Relaxed structures from a DFT study of interstitial H in a stack of orthorhombic Hf0.5Zr0.5O2 between TiN(111) electrodes

They can include metastable forms and reference structures, such as a clean host or a free molecule. Learned potentials proposed many of the starting structures, and made any amorphous part.

A periodic cell (HHf36N60O144Ti80Zr36, net moment 0.5 μB), relaxed in r2SCAN:
357
Lattice="15.1531 0 0 0 10.5307 0 -2.4378 1.1262 24.9902" pbc="T T T"
Ti 8.715 0.145 0.012
Ti 5.62 0.165 -0.001
Ti 1.077 2.736 0.044
Ti 4.061 2.838 0.023
Ti 10.125 2.761 0.019
Ti 1.07 8.017 0.043
Ti 4.074 8.106 0.016
Ti 10.194 8.094 0.003
Ti 2.638 0.159 0.085
Ti 2.622 5.419 0.072
N 10.177 6.29 1.007
N 1.085 1.008 1.146
N 10.22 1.011 1.091
N 13.228 1.045 1.092
N 4.122 1.071 1.13
N 7.145 1.077 1.061
N 2.574 3.664 1.143
N 5.612 3.714 1.084
N 8.658 3.684 1.071
N 11.694 3.666 1.063
N 14.719 3.654 1.094
N 1.082 6.279 1.141
N 4.109 6.332 1.126
N 7.136 6.34 1.075
N 13.199 6.284 1.059
N 2.575 8.93 1.149
N 8.657 8.933 1.075
N 11.712 8.911 1.09
N 14.725 8.926 1.119
N 5.622 8.976 1.105
Ti 10.184 4.57 2.25
Ti 8.66 7.18 2.23
Ti 2.591 1.937 2.339
Ti 5.622 1.946 2.28
Ti 8.657 1.923 2.274
Ti 11.71 1.92 2.269
Ti 14.719 1.909 2.324
Ti 1.084 4.545 2.328
Ti 13.217 4.53 2.258
Ti 4.112 4.564 2.33
Ti 7.146 4.55 2.264
Ti 2.585 7.196 2.34
Ti 5.626 7.22 2.271
Ti 11.707 7.187 2.259
Ti 14.72 7.169 2.326
Ti 1.078 9.82 2.335
Ti 4.125 9.827 2.327
Ti 7.151 9.82 2.271
Ti 10.186 9.826 2.308
Ti 13.215 9.79 2.288
N 5.635 0.19 3.52
N 8.678 0.171 3.508
N 11.707 0.162 3.531
N 7.155 2.808 3.504
N 10.191 2.798 3.51
N 13.209 2.797 3.538
N 5.63 5.448 3.516
N 8.677 5.435 3.491
N 11.697 5.425 3.506
N 7.161 8.069 3.503
N 10.192 8.052 3.507
N 13.203 8.055 3.544
N 2.592 0.161 3.576
N 14.718 0.164 3.567
N 1.075 2.795 3.578
N 4.108 2.801 3.56
N 2.591 5.424 3.576
N 14.715 5.424 3.556
N 1.074 8.059 3.577
N 4.109 8.061 3.556
Ti 7.17 1.021 4.718
Ti 8.685 3.684 4.715
Ti 7.154 6.302 4.707
Ti 10.185 6.329 4.741
Ti 8.677 8.945 4.723
Ti 1.09 1.035 4.844
Ti 4.106 1.04 4.792
Ti 13.186 1.019 4.8
Ti 10.19 1.058 4.756
Ti -0.438 3.682 4.786
Ti 2.61 3.684 4.829
Ti 5.628 3.667 4.761
Ti 11.69 3.679 4.777
Ti 1.097 6.301 4.838
Ti 4.109 6.296 4.803
Ti 13.179 6.283 4.779
Ti -0.438 8.946 4.794
Ti 2.611 8.94 4.825
Ti 5.642 8.945 4.759
Ti 11.689 8.939 4.792
N 5.681 1.934 5.939
N 8.683 1.912 5.929
N 10.187 4.532 5.932
N 7.171 4.568 5.874
N 5.65 7.198 5.936
N 8.676 7.173 5.928
N 10.175 9.803 5.937
N 7.163 9.858 5.909
N -0.453 1.914 6.007
N 2.619 1.891 6.018
N 11.701 1.948 5.966
N 4.139 4.532 6
N 1.083 4.558 6.007
N 13.163 4.585 5.998
N -0.459 7.179 5.995
N 2.61 7.157 6.001
N 11.693 7.208 5.963
N 1.071 9.82 6.009
N 4.14 9.806 5.963
N 13.154 9.851 6.008
Ti 7.212 2.856 7.014
Ti 5.714 5.42 7.01
Ti 8.667 5.385 7.043
Ti 7.18 8.108 6.989
Ti 5.63 10.729 7.025
Ti 1.078 2.81 7.148
Ti 4.199 2.781 7.147
Ti 10.2 2.755 7.117
Ti 13.234 2.861 7.098
Ti -0.481 5.416 7.116
Ti 11.614 5.493 7.082
Ti 10.194 8.032 7.114
Ti 1.066 8.074 7.15
Ti 4.18 8.086 7.116
Ti 13.221 8.122 7.091
Ti -0.508 10.679 7.134
Ti 8.677 10.678 7.053
Ti 11.598 10.768 7.104
Ti 2.634 5.372 7.177
Ti 2.658 10.614 7.178
O 5.808 9.008 8.133
O 5.835 3.673 8.192
O 7.15 6.349 8.161
O 1.198 1.106 8.357
O 8.699 3.622 8.433
O 1.138 6.393 8.373
O 4.23 0.928 8.486
O 9.921 1.021 8.487
O -0.577 3.512 8.453
O 9.945 6.268 8.461
O -0.602 8.765 8.451
O 8.692 8.823 8.456
Zr 2.677 2.262 9.549
Zr 10.462 4.483 9.571
Zr 0.733 4.72 9.585
Zr 2.615 7.544 9.573
Zr 10.456 9.764 9.572
Zr 0.706 9.982 9.581
Zr 8.097 1.856 9.724
Zr 13.13 1.737 9.822
Zr 4.934 4.432 9.843
Zr 13.108 7.042 9.822
Zr 8.104 7.112 9.771
Zr 4.83 9.653 9.787
O 6.67 0.599 10.612
O 6.652 3.177 10.725
O 11.749 3.208 10.695
O 6.662 5.843 10.702
O 6.616 8.442 10.701
O 11.724 8.478 10.706
O 11.717 0.572 10.81
O 11.714 5.839 10.794
O 1.783 0.721 11.005
O 1.391 3.277 10.982
O -0.807 5.572 11.027
O 1.771 5.98 11.035
O 1.325 8.56 11.026
O 9.183 0.51 11.082
O 9.213 3.133 11.11
O 9.182 5.779 11.071
O -0.805 10.821 11.07
O 4.016 2.911 11.152
O 3.956 8.163 11.25
O 9.181 8.384 11.165
O -1.1 2.812 11.442
O 14.006 8.059 11.486
O 4.396 5.431 11.645
O 4.39 10.707 11.593
Hf 7.745 9.751 11.932
Hf 5.544 1.804 12.003
Hf 10.583 1.851 12.039
Hf 12.92 4.423 12.026
Hf 7.762 4.478 11.963
Hf 5.521 7.086 12.023
Hf 10.594 7.115 12.054
Hf 12.906 9.693 12.052
Hf 0.494 1.795 12.207
Hf 2.717 4.45 12.177
Hf 0.48 7.066 12.223
Hf 2.713 9.708 12.162
O 6.907 0.671 13.236
O 11.911 0.63 13.31
O 6.476 3.303 13.261
O 11.536 3.272 13.274
O 6.909 5.936 13.269
O 11.921 5.894 13.291
O 11.525 8.539 13.288
O 6.472 8.576 13.252
O 1.45 3.17 13.476
O 1.786 5.801 13.504
O 1.443 8.434 13.497
O 1.783 11.073 13.492
O 8.876 3.999 13.732
O 8.858 9.278 13.741
O 9.541 1.372 13.786
O 9.544 6.63 13.786
O -0.592 1.285 13.918
O 4.549 1.414 13.902
O -1.236 3.984 13.856
O 3.796 3.96 13.933
O -0.591 6.546 13.935
O 4.553 6.686 13.936
O 3.789 9.237 13.944
O -1.242 9.255 13.876
Zr 12.91 2.214 14.611
Zr 7.856 2.251 14.561
Zr 10.532 4.847 14.581
Zr 5.478 4.876 14.566
Zr 7.851 7.519 14.556
Zr 12.916 7.489 14.615
Zr 5.47 10.14 14.559
Zr 10.51 10.116 14.589
Zr 2.862 2.176 14.734
Zr 2.854 7.446 14.741
Zr 0.414 4.795 14.764
Zr 0.418 10.067 14.761
O 6.887 0.857 15.847
O 6.5 8.763 15.845
O 11.905 0.86 15.895
O 6.511 3.502 15.855
O 11.55 3.488 15.862
O 6.895 6.121 15.863
O 11.909 6.119 15.865
O 11.549 8.761 15.864
O 1.79 0.868 16.015
O 1.463 3.491 16.038
O 1.791 6.135 16.024
O 1.454 8.76 16.048
O 8.907 2.832 16.325
O 8.906 8.105 16.314
O -1.189 2.816 16.389
O 4.468 5.441 16.364
O 9.525 5.441 16.355
O -1.205 8.076 16.41
O 4.468 10.713 16.362
O 9.513 10.718 16.368
O 3.86 2.82 16.455
O -0.59 5.45 16.497
O 3.853 8.088 16.461
O -0.597 10.717 16.494
Hf 5.542 1.907 17.113
Hf 10.537 1.909 17.132
Hf 7.864 4.534 17.131
Hf 5.53 7.165 17.105
Hf 10.549 7.184 17.099
Hf 7.845 9.805 17.121
Hf 12.897 4.521 17.152
Hf 2.837 4.551 17.227
Hf 2.837 9.816 17.224
Hf 12.882 9.797 17.168
Hf 0.448 1.905 17.264
Hf 0.445 7.173 17.275
O 6.539 3.238 18.427
O 11.553 3.268 18.414
O 6.859 5.877 18.439
O 11.905 5.918 18.407
O 6.527 8.506 18.417
O 11.532 8.536 18.418
O 6.855 11.15 18.434
O 1.774 5.823 18.531
O 1.777 11.094 18.522
O 11.879 11.164 18.457
O 1.472 3.197 18.593
O 1.474 8.464 18.6
O 4.465 1.359 18.787
O 4.466 6.622 18.78
O 9.502 6.647 18.808
O 9.503 1.401 18.875
O -1.231 3.988 18.906
O 3.867 3.971 18.924
O 8.888 3.996 18.894
O 3.861 9.239 18.928
O -1.232 9.261 18.909
O 8.87 9.278 18.873
O -0.591 1.357 19.009
O -0.588 6.624 19.021
Zr 10.543 4.896 19.642
Zr 12.894 2.247 19.724
Zr 5.488 4.872 19.688
Zr 7.89 7.483 19.691
Zr 12.883 7.525 19.709
Zr 5.471 10.162 19.68
Zr 10.491 10.156 19.709
Zr 2.909 2.174 19.779
Zr 7.89 2.257 19.768
Zr 0.406 4.818 19.798
Zr 2.925 7.436 19.78
Zr 0.413 10.084 19.791
O 1.73 0.961 21.042
O 11.454 3.548 21.032
O 6.49 3.606 21.046
O 11.924 6.177 21.034
O 11.461 8.82 21.043
O 4.236 5.795 21.116
O 1.743 6.225 21.06
O 6.811 6.204 21.112
O 6.437 8.823 21.07
O 4.207 11.054 21.123
O 11.924 11.445 21.096
O 6.756 11.464 21.091
O 1.438 3.597 21.247
O 9.463 5.636 21.238
O 8.945 8.237 21.315
O 1.418 8.867 21.253
O 9.42 10.954 21.345
O -1.231 2.979 21.401
O 3.91 3.117 21.422
O -1.231 8.245 21.402
O 3.878 8.357 21.441
O 8.886 2.98 21.491
O -0.682 5.53 21.497
O -0.679 10.798 21.492
Hf 7.91 9.828 22.111
Hf 0.313 1.948 22.174
Hf 5.359 2.009 22.207
Hf 7.961 4.724 22.186
Hf 2.876 4.761 22.242
Hf 0.305 7.202 22.185
Hf 5.368 7.248 22.219
Hf 12.837 9.879 22.246
Hf 2.858 9.988 22.233
Hf 10.516 2.032 22.27
Hf 12.812 4.648 22.27
Hf 10.466 7.229 22.268
H 8.799 6.559 23.159
O 11.176 5.607 23.527
O 12.197 3.023 23.614
O 4.558 5.683 23.614
O 12.235 8.32 23.629
O 10.944 10.953 23.631
O 4.7 11.077 23.642
O 6.279 3.018 23.714
O 1.613 5.75 23.667
O 1.609 11.029 23.655
O 7.729 11.004 23.767
O 0.183 3.039 23.86
O 0.189 8.32 23.86
Ti 10.769 3.913 24.914
Ti 4.701 4.005 24.933
Ti 9.231 6.498 24.896
Ti 6.149 6.563 24.935
Ti 12.322 6.561 24.95
Ti 10.808 9.176 24.922
Ti 4.649 9.271 24.93
Ti 9.308 1.204 24.987
Ti 12.299 1.285 24.967
Ti 3.197 6.59 24.97

A periodic cell (HHf36N60O144Ti80Zr36, net moment 0.6 μB), relaxed in r2SCAN:
357
Lattice="15.1531 0 0 0 10.5307 0 -2.4378 1.1262 24.9902" pbc="T T T"
Ti 11.784 0.08 -0.001
Ti 1.094 2.747 0.043
Ti 4.077 2.837 0.025
Ti 10.159 2.755 0.023
Ti 1.1 8.024 0.042
Ti 4.104 8.105 0.012
Ti 10.248 8.097 0.007
Ti 2.666 0.167 0.081
Ti 2.654 5.426 0.076
N 7.182 1.08 1.05
N 7.177 6.337 1.045
N 10.229 6.292 0.996
N 1.115 1.018 1.145
N 10.256 1.012 1.089
N 13.26 1.05 1.098
N 4.152 1.072 1.126
N 2.596 3.669 1.144
N 5.639 3.712 1.075
N 8.704 3.695 1.056
N 11.728 3.657 1.074
N 14.745 3.664 1.105
N 1.116 6.287 1.145
N 4.14 6.338 1.128
N 13.251 6.297 1.082
N 2.607 8.937 1.145
N 8.697 8.933 1.065
N 11.751 8.916 1.101
N 14.76 8.937 1.127
N 5.657 8.976 1.093
Ti 7.186 4.551 2.237
Ti 10.221 4.58 2.244
Ti 8.695 7.18 2.219
Ti 2.622 1.939 2.339
Ti 8.684 1.927 2.268
Ti 11.743 1.93 2.277
Ti 14.752 1.911 2.328
Ti 5.653 1.95 2.273
Ti 1.115 4.55 2.333
Ti 13.253 4.531 2.286
Ti 4.141 4.566 2.328
Ti 2.625 7.203 2.337
Ti 5.653 7.22 2.265
Ti 11.743 7.191 2.265
Ti 14.748 7.17 2.328
Ti 1.106 9.825 2.333
Ti 4.158 9.832 2.322
Ti 7.188 9.824 2.257
Ti 10.219 9.83 2.305
Ti 13.25 9.796 2.299
N 5.666 0.192 3.514
N 8.709 0.176 3.502
N 11.736 0.166 3.534
N 7.186 2.813 3.495
N 10.22 2.801 3.508
N 13.24 2.8 3.547
N 8.709 5.438 3.478
N 11.727 5.429 3.511
N 5.664 5.451 3.507
N 7.194 8.072 3.492
N 10.219 8.057 3.506
N 2.624 0.165 3.573
N 14.749 0.17 3.572
N 1.106 2.799 3.579
N 4.138 2.803 3.556
N 2.622 5.429 3.575
N 14.747 5.43 3.564
N 1.105 8.065 3.577
N 4.142 8.066 3.553
N 13.234 8.061 3.551
Ti 7.198 1.023 4.713
Ti 8.711 3.688 4.707
Ti 7.186 6.305 4.694
Ti 10.213 6.332 4.741
Ti 8.703 8.948 4.719
Ti 1.121 1.04 4.844
Ti 4.137 1.045 4.792
Ti 13.213 1.026 4.803
Ti 10.216 1.061 4.757
Ti -0.411 3.686 4.789
Ti 2.64 3.688 4.827
Ti 5.657 3.671 4.755
Ti 11.715 3.684 4.784
Ti 1.128 6.305 4.837
Ti 4.136 6.301 4.8
Ti 13.209 6.29 4.788
Ti 2.64 8.947 4.823
Ti 5.673 8.947 4.752
Ti 11.716 8.945 4.797
Ti -0.408 8.953 4.797
N 5.708 1.939 5.936
N 8.706 1.919 5.926
N 10.211 4.537 5.933
N 7.198 4.573 5.868
N 5.68 7.201 5.93
N 8.7 7.177 5.923
N 10.2 9.807 5.937
N 7.189 9.862 5.904
N -0.427 1.92 6.008
N 2.648 1.894 6.018
N 11.725 1.95 5.969
N 4.168 4.535 5.993
N 1.112 4.563 6.006
N 13.188 4.589 6.002
N -0.431 7.186 5.996
N 2.639 7.161 6
N 11.717 7.211 5.967
N 1.101 9.825 6.008
N 4.17 9.81 5.96
N 13.179 9.855 6.011
Ti 7.234 2.862 7.011
Ti 5.739 5.423 7.002
Ti 8.692 5.391 7.04
Ti 7.204 8.115 6.986
Ti 5.659 10.733 7.024
Ti 8.701 10.683 7.05
Ti 1.102 2.817 7.145
Ti 4.222 2.785 7.147
Ti 10.222 2.761 7.115
Ti 13.259 2.865 7.103
Ti -0.456 5.422 7.117
Ti 11.639 5.497 7.089
Ti 10.215 8.035 7.112
Ti 1.091 8.079 7.144
Ti 4.206 8.089 7.115
Ti 13.246 8.126 7.095
Ti -0.481 10.686 7.131
Ti 11.624 10.772 7.11
Ti 2.665 5.375 7.179
Ti 2.684 10.615 7.178
O 5.828 9.008 8.133
O 5.853 3.683 8.189
O 7.173 6.353 8.154
O 1.221 1.11 8.349
O -0.548 3.524 8.441
O 8.714 3.622 8.431
O 1.165 6.399 8.364
O -0.573 8.778 8.44
O 4.247 0.931 8.486
O 9.93 1.026 8.492
O 9.963 6.272 8.463
O 8.71 8.822 8.457
Zr 2.683 2.27 9.548
Zr 10.468 4.483 9.569
Zr 0.744 4.73 9.582
Zr 2.623 7.554 9.572
Zr 10.462 9.765 9.57
Zr 0.716 9.992 9.579
Zr 8.097 1.857 9.724
Zr 13.12 1.723 9.826
Zr 4.933 4.437 9.836
Zr 13.1 7.025 9.827
Zr 8.103 7.116 9.775
Zr 4.836 9.661 9.782
O 6.666 0.599 10.609
O 6.648 3.176 10.719
O 11.738 3.197 10.702
O 6.656 5.843 10.691
O 6.616 8.443 10.698
O 11.713 8.466 10.71
O 11.711 0.564 10.821
O 11.709 5.83 10.81
O 1.783 0.729 11.005
O 1.385 3.277 10.978
O -0.809 5.562 11.037
O 1.772 5.989 11.035
O 1.32 8.561 11.022
O 9.178 0.509 11.082
O 9.204 3.132 11.118
O 9.176 5.779 11.07
O -0.808 10.812 11.077
O 4.013 2.914 11.154
O 9.173 8.382 11.179
O 3.953 8.168 11.251
O -1.111 2.807 11.44
O 13.998 8.055 11.481
O 4.388 10.705 11.595
O 4.396 5.426 11.65
Hf 7.739 9.752 11.932
Hf 5.536 1.805 11.998
Hf 10.574 1.848 12.045
Hf 12.911 4.415 12.032
Hf 7.754 4.478 11.957
Hf 5.514 7.087 12.015
Hf 10.585 7.111 12.062
Hf 12.897 9.685 12.055
Hf 0.483 1.796 12.203
Hf 2.708 4.451 12.173
Hf 0.469 7.066 12.22
Hf 2.706 9.71 12.158
O 6.896 0.673 13.235
O 6.458 8.579 13.247
O 11.898 0.627 13.316
O 6.463 3.306 13.252
O 11.521 3.27 13.284
O 6.9 5.941 13.255
O 11.907 5.89 13.306
O 11.511 8.536 13.295
O 1.431 3.173 13.471
O 1.771 5.801 13.502
O 1.427 8.438 13.493
O 1.769 11.073 13.49
O 8.857 3.999 13.742
O 9.527 1.37 13.791
O 9.531 6.628 13.795
O 8.842 9.278 13.754
O -0.607 1.286 13.92
O 4.534 1.415 13.904
O -1.254 3.978 13.862
O 3.775 3.956 13.933
O -0.608 6.548 13.935
O 4.538 6.689 13.935
O -1.261 9.248 13.881
O 3.771 9.235 13.943
Zr 5.461 4.875 14.549
Zr 7.836 2.247 14.557
Zr 12.894 2.211 14.62
Zr 10.515 4.845 14.589
Zr 7.834 7.517 14.551
Zr 12.896 7.482 14.626
Zr 5.452 10.138 14.55
Zr 10.498 10.116 14.594
Zr 2.838 2.172 14.727
Zr 2.832 7.444 14.736
Zr 0.394 4.797 14.762
Zr 0.401 10.067 14.757
O 6.865 0.85 15.846
O 6.484 3.493 15.837
O 6.87 6.111 15.833
O 6.478 8.758 15.835
O 11.879 0.856 15.899
O 11.522 3.485 15.876
O 11.882 6.118 15.888
O 11.517 8.752 15.876
O 1.766 0.863 16.012
O 1.433 3.484 16.033
O 1.765 6.131 16.02
O 1.425 8.754 16.045
O 8.879 2.824 16.334
O 8.87 8.09 16.34
O -1.227 2.81 16.407
O 4.444 5.432 16.358
O 9.502 5.439 16.371
O -1.236 8.07 16.419
O 4.444 10.702 16.362
O 9.491 10.712 16.377
O 3.827 2.813 16.453
O -0.622 5.442 16.498
O 3.82 8.085 16.46
O -0.625 10.709 16.492
Hf 5.505 1.896 17.099
Hf 10.514 1.907 17.14
Hf 7.835 4.527 17.112
Hf 5.506 7.161 17.079
Hf 10.519 7.175 17.124
Hf 7.819 9.804 17.117
Hf 2.806 4.545 17.22
Hf 12.86 4.525 17.171
Hf 2.807 9.809 17.224
Hf 12.856 9.792 17.171
Hf 0.417 1.899 17.261
Hf 0.418 7.167 17.272
O 6.499 3.246 18.397
O 11.501 3.274 18.438
O 6.833 5.894 18.377
O 11.855 5.904 18.441
O 6.481 8.521 18.4
O 11.501 8.533 18.434
O 6.829 11.158 18.435
O 1.743 5.82 18.528
O 1.742 11.09 18.518
O 11.848 11.166 18.454
O 1.43 3.194 18.588
O 1.441 8.458 18.596
O 4.437 1.354 18.788
O 4.438 6.621 18.764
O 9.471 1.403 18.887
O -1.27 3.989 18.918
O 3.818 3.959 18.922
O 8.828 4.009 18.92
O 9.476 6.645 18.864
O 3.821 9.235 18.941
O -1.269 9.256 18.917
O 8.833 9.283 18.884
O -0.629 1.355 19.007
O -0.626 6.622 19.016
Zr 5.465 4.873 19.623
Zr 7.83 2.242 19.747
Zr 12.861 2.25 19.724
Zr 10.473 4.9 19.698
Zr 7.833 7.495 19.669
Zr 12.855 7.518 19.721
Zr 5.44 10.159 19.68
Zr 10.464 10.161 19.708
Zr 2.87 2.168 19.774
Zr 0.377 4.816 19.793
Zr 2.893 7.427 19.779
Zr 0.379 10.082 19.787
O 1.69 0.952 21.039
O 6.404 3.561 20.998
O 6.749 6.153 20.974
O 11.396 3.549 21.065
O 4.2 5.756 21.088
O 1.703 6.218 21.058
O 11.868 6.178 21.06
O 6.409 8.79 21.052
O 11.423 8.825 21.06
O 4.179 11.033 21.13
O 6.728 11.438 21.098
O 11.886 11.451 21.086
O 1.39 3.593 21.238
O 1.386 8.856 21.239
O 8.893 8.199 21.338
O -1.277 2.978 21.412
O 3.839 3.077 21.44
O 9.388 5.627 21.386
O -1.267 8.242 21.41
O 9.401 10.922 21.364
O 8.82 2.951 21.488
O -0.728 5.527 21.488
O 3.844 8.32 21.458
O -0.716 10.795 21.487
Hf 7.873 9.806 22.114
Hf 0.275 1.946 22.171
Hf 5.32 2.005 22.216
Hf 2.845 4.746 22.235
Hf 7.842 4.655 22.177
Hf 0.265 7.193 22.187
Hf 5.361 7.179 22.174
Hf 2.821 9.965 22.215
Hf 10.465 2.018 22.263
Hf 12.78 4.645 22.28
Hf 10.453 7.262 22.275
Hf 12.801 9.897 22.262
H 6.928 6.369 23.233
O 12.209 3.042 23.628
O 4.513 5.668 23.591
O 11.088 5.655 23.591
O 12.234 8.317 23.63
O 10.98 10.949 23.622
O 4.75 11.06 23.644
O 6.352 3.053 23.66
O 1.615 5.743 23.671
O 1.634 11.026 23.657
O 7.786 11.001 23.77
O 0.205 3.045 23.855
O 0.216 8.324 23.856
Ti 10.794 3.929 24.926
Ti 4.723 3.997 24.918
Ti 9.351 6.503 24.94
Ti 6.216 6.563 24.884
Ti 10.852 9.204 24.94
Ti 4.691 9.275 24.915
Ti 3.217 1.296 24.98
Ti 6.317 1.27 24.986
Ti 12.332 1.3 24.965
Ti 3.201 6.58 24.972
Ti 12.348 6.573 24.955
